Relaxed surfaces of Hg5Ti3Ta18Nb3Cd (Cmm2)

Miller indices refer to the conventional cell with roughly a = 14.1 Å, b = 4.7 Å, c = 16.7 Å. A slab's termination, or an adsorbate's site, needn't be the most stable one. Unless it was free, the lattice is the bulk crystal's, which may come from another functional.

A (001) slab (1 Cd, 5 Hg, 3 Nb, 18 Ta and 3 Ti atoms), relaxed in RPBE with the first 21 atoms held:
30
Lattice="4.7461 0 0 2.373 7.1196 0 0 0 30.0172" pbc="T T F"
Hg 2.373 2.261 6.176
Hg 4.746 4.859 6.176
Cd 0 0 6.25
Nb 4.746 2.489 8.114
Nb 2.373 4.631 8.114
Nb 2.373 0 8.206
Ta 0 0 9.66
Ta 2.373 2.374 9.688
Ta 4.746 4.746 9.688
Ta 2.373 0 11.315
Ta 4.746 2.373 11.324
Ta 2.373 4.747 11.324
Ta 0 0 13.017
Ta 2.373 2.372 13.02
Ta 4.746 4.747 13.02
Ta 2.373 0 14.656
Ta 4.746 2.372 14.657
Ta 2.373 4.747 14.657
Ta 0 0 16.347
Ta 2.373 2.373 16.346
Ta 4.746 4.746 16.346
Ta 2.373 0 17.967
Ta 4.746 2.374 17.964
Ta 2.373 4.746 17.964
Ti 0 0 19.53
Ti 2.373 2.378 19.535
Ti 4.746 4.742 19.535
Hg 2.373 0 21.377
Hg 4.746 2.371 21.382
Hg 2.373 4.748 21.382

A (001) slab with H added as an adsorbate (2 Cd, 1 H, 10 Hg, 6 Nb, 36 Ta and 6 Ti atoms), relaxed in RPBE with the first 48 atoms held:
61
Lattice="2.373 7.1196 0 -9.4922 0 0 0 0 30.0172" pbc="T T F"
Hg -7.119 0 6.128
Hg -2.373 0 6.128
Hg -4.746 2.371 6.123
Hg 0 2.371 6.123
Hg -7.119 4.748 6.123
Hg -2.373 4.748 6.123
Ti -4.746 0 7.975
Ti 0 0 7.975
Ti -7.119 2.378 7.971
Ti -2.373 2.378 7.971
Ti -4.746 4.741 7.971
Ti 0 4.741 7.971
Ta -7.119 0 9.533
Ta -2.373 0 9.533
Ta -4.746 2.373 9.538
Ta 0 2.373 9.538
Ta -7.119 4.747 9.538
Ta -2.373 4.747 9.538
Ta -4.746 0 11.17
Ta 0 0 11.17
Ta -7.119 2.373 11.171
Ta -2.373 2.373 11.171
Ta -4.746 4.746 11.171
Ta 0 4.746 11.171
Ta -7.119 0 12.861
Ta -2.373 0 12.861
Ta -4.746 2.372 12.86
Ta 0 2.372 12.86
Ta -7.119 4.747 12.86
Ta -2.373 4.747 12.86
Ta -4.746 0 14.5
Ta 0 0 14.5
Ta -7.119 2.372 14.497
Ta -2.373 2.372 14.497
Ta -4.746 4.747 14.497
Ta 0 4.747 14.497
Ta -7.119 0 16.202
Ta -2.373 0 16.202
Ta -4.746 2.373 16.193
Ta 0 2.373 16.193
Ta -7.119 4.747 16.193
Ta -2.373 4.747 16.193
Ta -7.119 2.374 17.829
Ta -2.373 2.374 17.829
Ta -4.746 4.746 17.829
Ta 0 4.746 17.829
Ta -4.746 0 17.857
Ta 0 0 17.857
Nb -7.119 0 19.311
Nb -4.729 2.348 19.341
Nb -7.136 4.771 19.341
Nb -2.373 0 19.411
Nb -0.132 2.543 19.498
Nb -2.241 4.577 19.498
H -1.187 3.56 20.774
Hg -7.136 2.326 21.227
Hg -4.729 4.793 21.227
Cd -9.386 0.103 21.311
Cd -2.479 7.016 21.311
Hg -2.725 2.05 21.543
Hg 0.351 5.069 21.543

A (001) slab with H added as an adsorbate (2 Cd, 1 H, 10 Hg, 6 Nb, 36 Ta and 6 Ti atoms), relaxed in RPBE with the first 42 atoms held:
61
Lattice="2.373 7.1196 0 -9.4922 0 0 0 0 30.0172" pbc="T T F"
Hg -7.119 2.261 6.176
Hg -2.373 2.261 6.176
Hg -4.746 4.859 6.176
Hg 0 4.859 6.176
Cd -4.746 0 6.25
Cd 0 0 6.25
Nb -4.746 2.489 8.114
Nb 0 2.489 8.114
Nb -7.119 4.631 8.114
Nb -2.373 4.631 8.114
Nb -7.119 0 8.206
Nb -2.373 0 8.206
Ta -4.746 0 9.66
Ta 0 0 9.66
Ta -7.119 2.374 9.688
Ta -2.373 2.374 9.688
Ta -4.746 4.746 9.688
Ta 0 4.746 9.688
Ta -7.119 0 11.315
Ta -2.373 0 11.315
Ta -4.746 2.373 11.324
Ta 0 2.373 11.324
Ta -7.119 4.747 11.324
Ta -2.373 4.747 11.324
Ta -4.746 0 13.017
Ta 0 0 13.017
Ta -7.119 2.372 13.02
Ta -2.373 2.372 13.02
Ta -4.746 4.747 13.02
Ta 0 4.747 13.02
Ta -7.119 0 14.656
Ta -2.373 0 14.656
Ta -4.746 2.372 14.657
Ta 0 2.372 14.657
Ta -7.119 4.747 14.657
Ta -2.373 4.747 14.657
Ta -4.746 0 16.347
Ta 0 0 16.347
Ta -7.119 2.373 16.346
Ta -2.373 2.373 16.346
Ta -4.746 4.746 16.346
Ta 0 4.746 16.346
Ta -7.119 0 17.964
Ta -2.373 0 17.989
Ta 0.032 2.335 17.951
Ta -4.711 2.397 17.959
Ta -7.155 4.722 17.959
Ta -2.405 4.784 17.951
Ti -4.774 0.053 19.518
Ti -7.06 2.361 19.519
Ti -4.805 4.759 19.519
Ti -7.092 7.066 19.518
Ti -2.251 2.494 19.587
Ti -0.122 4.625 19.587
H -1.187 3.56 20.775
Hg -2.373 0 21.285
Hg -7.119 0 21.413
Hg -4.681 2.405 21.363
Hg -7.184 4.715 21.363
Hg 0.244 2.108 21.512
Hg -2.617 5.012 21.512

A (001) slab with H added as an adsorbate (2 Cd, 1 H, 10 Hg, 6 Nb, 36 Ta and 6 Ti atoms), relaxed in RPBE with the first 42 atoms held:
61
Lattice="2.373 7.1196 0 -9.4922 0 0 0 0 30.0172" pbc="T T F"
Hg -7.119 2.261 6.176
Hg -2.373 2.261 6.176
Hg -4.746 4.859 6.176
Hg 0 4.859 6.176
Cd -4.746 0 6.25
Cd 0 0 6.25
Nb -4.746 2.489 8.114
Nb 0 2.489 8.114
Nb -7.119 4.631 8.114
Nb -2.373 4.631 8.114
Nb -7.119 0 8.206
Nb -2.373 0 8.206
Ta -4.746 0 9.66
Ta 0 0 9.66
Ta -7.119 2.374 9.688
Ta -2.373 2.374 9.688
Ta -4.746 4.746 9.688
Ta 0 4.746 9.688
Ta -7.119 0 11.315
Ta -2.373 0 11.315
Ta -4.746 2.373 11.324
Ta 0 2.373 11.324
Ta -7.119 4.747 11.324
Ta -2.373 4.747 11.324
Ta -4.746 0 13.017
Ta 0 0 13.017
Ta -7.119 2.372 13.02
Ta -2.373 2.372 13.02
Ta -4.746 4.747 13.02
Ta 0 4.747 13.02
Ta -7.119 0 14.656
Ta -2.373 0 14.656
Ta -4.746 2.372 14.657
Ta 0 2.372 14.657
Ta -7.119 4.747 14.657
Ta -2.373 4.747 14.657
Ta -4.746 0 16.347
Ta 0 0 16.347
Ta -7.119 2.373 16.346
Ta -2.373 2.373 16.346
Ta -4.746 4.746 16.346
Ta 0 4.746 16.346
Ta -2.37 4.734 17.924
Ta -7.122 0.018 17.957
Ta -2.367 0.005 17.977
Ta -4.764 2.364 17.99
Ta 0.011 2.379 17.957
Ta -7.124 4.737 17.997
Ti -9.471 0.038 19.543
Ti -2.351 2.403 19.528
Ti -0.075 4.721 19.524
Ti -4.685 4.784 19.469
Ti -2.393 7.041 19.512
Ti -7.157 2.345 19.664
Hg -4.63 2.315 21.269
Hg -7.181 4.862 21.266
Hg -0.042 7.079 21.34
Hg -0.122 2.351 21.426
Hg -2.406 4.727 21.421
Hg -4.77 6.986 21.398
H -6.69 2.814 21.591

A (001) slab (2 Cd, 10 Hg, 6 Nb, 36 Ta and 6 Ti atoms), relaxed in RPBE with the first 48 atoms held:
60
Lattice="2.373 7.1196 0 -9.4922 0 0 0 0 30.0172" pbc="T T F"
Hg -7.119 0 6.128
Hg -2.373 0 6.128
Hg -4.746 2.371 6.123
Hg 0 2.371 6.123
Hg -7.119 4.748 6.123
Hg -2.373 4.748 6.123
Ti -4.746 0 7.975
Ti 0 0 7.975
Ti -7.119 2.378 7.971
Ti -2.373 2.378 7.971
Ti -4.746 4.741 7.971
Ti 0 4.741 7.971
Ta -7.119 0 9.533
Ta -2.373 0 9.533
Ta -4.746 2.373 9.538
Ta 0 2.373 9.538
Ta -7.119 4.747 9.538
Ta -2.373 4.747 9.538
Ta -4.746 0 11.17
Ta 0 0 11.17
Ta -7.119 2.373 11.171
Ta -2.373 2.373 11.171
Ta -4.746 4.746 11.171
Ta 0 4.746 11.171
Ta -7.119 0 12.861
Ta -2.373 0 12.861
Ta -4.746 2.372 12.86
Ta 0 2.372 12.86
Ta -7.119 4.747 12.86
Ta -2.373 4.747 12.86
Ta -4.746 0 14.5
Ta 0 0 14.5
Ta -7.119 2.372 14.497
Ta -2.373 2.372 14.497
Ta -4.746 4.747 14.497
Ta 0 4.747 14.497
Ta -7.119 0 16.202
Ta -2.373 0 16.202
Ta -4.746 2.373 16.193
Ta 0 2.373 16.193
Ta -7.119 4.747 16.193
Ta -2.373 4.747 16.193
Ta -7.119 2.374 17.829
Ta -2.373 2.374 17.829
Ta -4.746 4.746 17.829
Ta 0 4.746 17.829
Ta -4.746 0 17.857
Ta 0 0 17.857
Nb -7.119 0 19.285
Nb -2.373 0 19.406
Nb -4.666 2.386 19.362
Nb -7.199 4.733 19.362
Nb -0.083 2.546 19.475
Nb -2.29 4.574 19.475
Hg -7.106 2.302 21.241
Hg -4.76 4.818 21.241
Cd -9.441 0.032 21.293
Cd -2.424 7.087 21.293
Hg -2.407 2.27 21.455
Hg 0.034 4.85 21.455

A (001) slab with OH added as an adsorbate (2 Cd, 1 H, 10 Hg, 6 Nb, 1 O, 36 Ta and 6 Ti atoms), relaxed in RPBE with the first 48 atoms held:
62
Lattice="2.373 7.1196 0 -9.4922 0 0 0 0 30.0172" pbc="T T F"
Hg -7.119 0 6.128
Hg -2.373 0 6.128
Hg -4.746 2.371 6.123
Hg 0 2.371 6.123
Hg -7.119 4.748 6.123
Hg -2.373 4.748 6.123
Ti -4.746 0 7.975
Ti 0 0 7.975
Ti -7.119 2.378 7.971
Ti -2.373 2.378 7.971
Ti -4.746 4.741 7.971
Ti 0 4.741 7.971
Ta -7.119 0 9.533
Ta -2.373 0 9.533
Ta -4.746 2.373 9.538
Ta 0 2.373 9.538
Ta -7.119 4.747 9.538
Ta -2.373 4.747 9.538
Ta -4.746 0 11.17
Ta 0 0 11.17
Ta -7.119 2.373 11.171
Ta -2.373 2.373 11.171
Ta -4.746 4.746 11.171
Ta 0 4.746 11.171
Ta -7.119 0 12.861
Ta -2.373 0 12.861
Ta -4.746 2.372 12.86
Ta 0 2.372 12.86
Ta -7.119 4.747 12.86
Ta -2.373 4.747 12.86
Ta -4.746 0 14.5
Ta 0 0 14.5
Ta -7.119 2.372 14.497
Ta -2.373 2.372 14.497
Ta -4.746 4.747 14.497
Ta 0 4.747 14.497
Ta -7.119 0 16.202
Ta -2.373 0 16.202
Ta -4.746 2.373 16.193
Ta 0 2.373 16.193
Ta -7.119 4.747 16.193
Ta -2.373 4.747 16.193
Ta -7.119 2.374 17.829
Ta -2.373 2.374 17.829
Ta -4.746 4.746 17.829
Ta 0 4.746 17.829
Ta -4.746 0 17.857
Ta 0 0 17.857
Nb -2.392 0.028 19.287
Nb 0.017 2.382 19.299
Nb -4.786 2.446 19.429
Nb -7.018 4.67 19.371
Nb -2.535 4.888 19.536
Nb -4.692 6.929 19.529
O -3.673 5.895 21.117
Hg 0.064 4.806 21.187
Hg -7.402 2.21 21.327
Hg -2.154 2.489 21.254
Cd 2.278 7.109 21.277
Cd -4.129 0.216 21.664
H -4.172 5.342 21.752
Hg -4.916 3.17 22.646

A (001) slab with OH added as an adsorbate (2 Cd, 1 H, 10 Hg, 6 Nb, 1 O, 36 Ta and 6 Ti atoms), relaxed in RPBE with the first 42 atoms held:
62
Lattice="2.373 7.1196 0 -9.4922 0 0 0 0 30.0172" pbc="T T F"
Hg -7.119 2.261 6.176
Hg -2.373 2.261 6.176
Hg -4.746 4.859 6.176
Hg 0 4.859 6.176
Cd -4.746 0 6.25
Cd 0 0 6.25
Nb -4.746 2.489 8.114
Nb 0 2.489 8.114
Nb -7.119 4.631 8.114
Nb -2.373 4.631 8.114
Nb -7.119 0 8.206
Nb -2.373 0 8.206
Ta -4.746 0 9.66
Ta 0 0 9.66
Ta -7.119 2.374 9.688
Ta -2.373 2.374 9.688
Ta -4.746 4.746 9.688
Ta 0 4.746 9.688
Ta -7.119 0 11.315
Ta -2.373 0 11.315
Ta -4.746 2.373 11.324
Ta 0 2.373 11.324
Ta -7.119 4.747 11.324
Ta -2.373 4.747 11.324
Ta -4.746 0 13.017
Ta 0 0 13.017
Ta -7.119 2.372 13.02
Ta -2.373 2.372 13.02
Ta -4.746 4.747 13.02
Ta 0 4.747 13.02
Ta -7.119 0 14.656
Ta -2.373 0 14.656
Ta -4.746 2.372 14.657
Ta 0 2.372 14.657
Ta -7.119 4.747 14.657
Ta -2.373 4.747 14.657
Ta -4.746 0 16.347
Ta 0 0 16.347
Ta -7.119 2.373 16.346
Ta -2.373 2.373 16.346
Ta -4.746 4.746 16.346
Ta 0 4.746 16.346
Ta -2.376 4.743 17.95
Ta -7.123 0.015 17.993
Ta -2.37 0 17.956
Ta -4.773 2.366 17.969
Ta 0.031 2.384 17.967
Ta -7.117 4.73 17.999
Ti -4.731 0.006 19.494
Ti -0.022 0.054 19.487
Ti -2.372 2.377 19.462
Ti -4.716 4.711 19.486
Ti -0.031 4.727 19.51
Ti -7.118 2.372 19.716
Hg -0.091 7.06 21.349
Hg -2.301 4.883 21.373
Hg -7.263 5.092 21.37
Hg -4.719 6.74 21.387
Hg -4.297 2.434 21.459
Hg -0.4 2.386 21.452
O -6.94 2.266 21.707
H -7.301 2.459 22.586

A (001) slab with OH added as an adsorbate (2 Cd, 1 H, 10 Hg, 6 Nb, 1 O, 36 Ta and 6 Ti atoms), relaxed in RPBE with the first 48 atoms held:
62
Lattice="2.373 7.1196 0 -9.4922 0 0 0 0 30.0172" pbc="T T F"
Hg -7.119 0 6.128
Hg -2.373 0 6.128
Hg -4.746 2.371 6.123
Hg 0 2.371 6.123
Hg -7.119 4.748 6.123
Hg -2.373 4.748 6.123
Ti -4.746 0 7.975
Ti 0 0 7.975
Ti -7.119 2.378 7.971
Ti -2.373 2.378 7.971
Ti -4.746 4.741 7.971
Ti 0 4.741 7.971
Ta -7.119 0 9.533
Ta -2.373 0 9.533
Ta -4.746 2.373 9.538
Ta 0 2.373 9.538
Ta -7.119 4.747 9.538
Ta -2.373 4.747 9.538
Ta -4.746 0 11.17
Ta 0 0 11.17
Ta -7.119 2.373 11.171
Ta -2.373 2.373 11.171
Ta -4.746 4.746 11.171
Ta 0 4.746 11.171
Ta -7.119 0 12.861
Ta -2.373 0 12.861
Ta -4.746 2.372 12.86
Ta 0 2.372 12.86
Ta -7.119 4.747 12.86
Ta -2.373 4.747 12.86
Ta -4.746 0 14.5
Ta 0 0 14.5
Ta -7.119 2.372 14.497
Ta -2.373 2.372 14.497
Ta -4.746 4.747 14.497
Ta 0 4.747 14.497
Ta -7.119 0 16.202
Ta -2.373 0 16.202
Ta -4.746 2.373 16.193
Ta 0 2.373 16.193
Ta -7.119 4.747 16.193
Ta -2.373 4.747 16.193
Ta -7.119 2.374 17.829
Ta -2.373 2.374 17.829
Ta -4.746 4.746 17.829
Ta 0 4.746 17.829
Ta -4.746 0 17.857
Ta 0 0 17.857
Nb -7.154 0.01 19.326
Nb -2.369 4.731 19.311
Nb 0.043 6.95 19.334
Nb -4.865 2.519 19.391
Nb 0.235 2.536 19.497
Nb -7.168 4.712 19.668
Hg -2.442 2.175 21.087
Cd -4.685 0.096 21.239
Cd -0.136 0.409 21.444
Hg -7.035 2.035 21.503
Hg -4.219 4.744 21.498
Hg -0.425 4.683 21.54
O -6.821 5.279 21.717
H -7.232 4.752 22.426

A (001) slab (2 Cd, 10 Hg, 6 Nb, 36 Ta and 6 Ti atoms), relaxed in RPBE with the first 48 atoms held:
60
Lattice="2.373 7.1196 0 -9.4922 0 0 0 0 30.0172" pbc="T T F"
Hg -7.119 0 6.128
Hg -2.373 0 6.128
Hg -4.746 2.371 6.123
Hg 0 2.371 6.123
Hg -7.119 4.748 6.123
Hg -2.373 4.748 6.123
Ti -4.746 0 7.975
Ti 0 0 7.975
Ti -7.119 2.378 7.971
Ti -2.373 2.378 7.971
Ti -4.746 4.741 7.971
Ti 0 4.741 7.971
Ta -7.119 0 9.533
Ta -2.373 0 9.533
Ta -4.746 2.373 9.538
Ta 0 2.373 9.538
Ta -7.119 4.747 9.538
Ta -2.373 4.747 9.538
Ta -4.746 0 11.17
Ta 0 0 11.17
Ta -7.119 2.373 11.171
Ta -2.373 2.373 11.171
Ta -4.746 4.746 11.171
Ta 0 4.746 11.171
Ta -7.119 0 12.861
Ta -2.373 0 12.861
Ta -4.746 2.372 12.86
Ta 0 2.372 12.86
Ta -7.119 4.747 12.86
Ta -2.373 4.747 12.86
Ta -4.746 0 14.5
Ta 0 0 14.5
Ta -7.119 2.372 14.497
Ta -2.373 2.372 14.497
Ta -4.746 4.747 14.497
Ta 0 4.747 14.497
Ta -7.119 0 16.202
Ta -2.373 0 16.202
Ta -4.746 2.373 16.193
Ta 0 2.373 16.193
Ta -7.119 4.747 16.193
Ta -2.373 4.747 16.193
Ta -7.119 2.374 17.829
Ta -2.373 2.374 17.829
Ta -4.746 4.746 17.829
Ta 0 4.746 17.829
Ta -4.746 0 17.857
Ta 0 0 17.857
Nb -7.136 0.064 19.298
Nb -4.746 2.366 19.297
Nb 0.085 2.614 19.493
Nb -2.224 4.675 19.462
Nb -7.283 4.771 19.489
Nb -0.038 6.844 19.491
Hg -2.39 2.192 21.215
Hg -4.741 4.817 21.162
Cd -4.828 0.005 21.341
Cd 0.034 0.101 21.308
Hg -7.016 2.339 21.354
Hg -0.016 4.767 21.657

A (001) slab (2 Cd, 10 Hg, 6 Nb, 36 Ta and 6 Ti atoms), relaxed in RPBE with the first 42 atoms held:
60
Lattice="2.373 7.1196 0 -9.4922 0 0 0 0 30.0172" pbc="T T F"
Hg -7.119 2.261 6.176
Hg -2.373 2.261 6.176
Hg -4.746 4.859 6.176
Hg 0 4.859 6.176
Cd -4.746 0 6.25
Cd 0 0 6.25
Nb -4.746 2.489 8.114
Nb 0 2.489 8.114
Nb -7.119 4.631 8.114
Nb -2.373 4.631 8.114
Nb -7.119 0 8.206
Nb -2.373 0 8.206
Ta -4.746 0 9.66
Ta 0 0 9.66
Ta -7.119 2.374 9.688
Ta -2.373 2.374 9.688
Ta -4.746 4.746 9.688
Ta 0 4.746 9.688
Ta -7.119 0 11.315
Ta -2.373 0 11.315
Ta -4.746 2.373 11.324
Ta 0 2.373 11.324
Ta -7.119 4.747 11.324
Ta -2.373 4.747 11.324
Ta -4.746 0 13.017
Ta 0 0 13.017
Ta -7.119 2.372 13.02
Ta -2.373 2.372 13.02
Ta -4.746 4.747 13.02
Ta 0 4.747 13.02
Ta -7.119 0 14.656
Ta -2.373 0 14.656
Ta -4.746 2.372 14.657
Ta 0 2.372 14.657
Ta -7.119 4.747 14.657
Ta -2.373 4.747 14.657
Ta -4.746 0 16.347
Ta 0 0 16.347
Ta -7.119 2.373 16.346
Ta -2.373 2.373 16.346
Ta -4.746 4.746 16.346
Ta 0 4.746 16.346
Ta -7.119 0 17.965
Ta -2.373 0 17.966
Ta -4.746 2.375 17.964
Ta 0.001 2.374 17.964
Ta -7.12 4.745 17.964
Ta -2.374 4.746 17.964
Ti -4.748 0.002 19.534
Ti 0.001 0.001 19.534
Ti -7.119 2.375 19.538
Ti -2.372 2.377 19.535
Ti -4.748 4.744 19.537
Ti -0.001 4.742 19.536
Hg -4.741 2.374 21.383
Hg -0.005 2.372 21.384
Hg -7.122 4.751 21.382
Hg -2.373 4.751 21.38
Hg -4.745 7.116 21.381
Hg -0.002 7.118 21.377
